Relaxed crystal structures

PrIr2Si (I41/amd), relaxed in r2SCAN:
{"group": "I4_1/amd", "origin": 2, "cell": {"a": 4.133, "c": 35.02}, "sites": [["Pr", "8e", 0, 0.25, 0.0502], ["Ir", "4a", 0, 0.75, 0.125], ["Ir", "4b", 0, 0.25, 0.375], ["Ir", "8e", 0, 0.25, 0.2289], ["Si", "8e", 0, 0.25, 0.161]]}

PrIr2Zn4 (P42/mnm), relaxed in r2SCAN:
{"group": "P4_2/mnm", "cell": {"a": 7.684, "c": 4.05}, "sites": [["Pr", "2a", 0, 0, 0], ["Ir", "4f", 0.2864, 0.2864, 0], ["Zn", "8i", 0.1507, 0.5911, 0]]}

PrIr2Zn4 (I4/mmm), relaxed in r2SCAN:
{"group": "I4/mmm", "cell": {"a": 6.44, "c": 5.43}, "sites": [["Pr", "2a", 0, 0, 0], ["Ir", "4d", 0, 0.5, 0.25], ["Zn", "8h", 0.31, 0.31, 0]]}

Pr3Ir4Si4 (Immm), relaxed in r2SCAN:
{"group": "Immm", "cell": {"a": 4.117, "b": 4.177, "c": 24.575}, "sites": [["Pr", "2a", 0, 0, 0], ["Pr", "4j", 0.5, 0, 0.1447], ["Ir", "4i", 0, 0, 0.2494], ["Ir", "4j", 0.5, 0, 0.4002], ["Si", "4i", 0, 0, 0.451], ["Si", "4j", 0.5, 0, 0.3014]]}

PrIr2Ga2 (P4/nmm), relaxed in r2SCAN:
{"group": "P4/nmm", "origin": 2, "cell": {"a": 4.295, "c": 10.113}, "sites": [["Pr", "2c", 0.25, 0.25, 0.2397], ["Ir", "2a", 0.75, 0.25, 0], ["Ir", "2c", 0.25, 0.25, 0.6283], ["Ga", "2b", 0.75, 0.25, 0.5], ["Ga", "2c", 0.25, 0.25, 0.8745]]}

LiPr2Ir2 (Immm), relaxed in r2SCAN:
{"group": "Immm", "cell": {"a": 4.287, "b": 5.947, "c": 8.45}, "sites": [["Li", "2a", 0, 0, 0], ["Pr", "4j", 0.5, 0, 0.2965], ["Ir", "4h", 0, 0.2323, 0.5]]}

PrIr2Sb2 (P4/nmm), relaxed in r2SCAN:
{"group": "P4/nmm", "origin": 2, "cell": {"a": 4.485, "c": 10.723}, "sites": [["Pr", "2c", 0.25, 0.25, 0.2436], ["Ir", "2a", 0.75, 0.25, 0], ["Ir", "2c", 0.25, 0.25, 0.6243], ["Sb", "2b", 0.75, 0.25, 0.5], ["Sb", "2c", 0.25, 0.25, 0.8643]]}

LiPr2Ir2 (Immm), relaxed in PBEsol:
{"group": "Immm", "cell": {"a": 4.251, "b": 5.853, "c": 8.431}, "sites": [["Li", "2a", 0, 0, 0], ["Pr", "4j", 0.5, 0, 0.297], ["Ir", "4h", 0, 0.2337, 0.5]]}
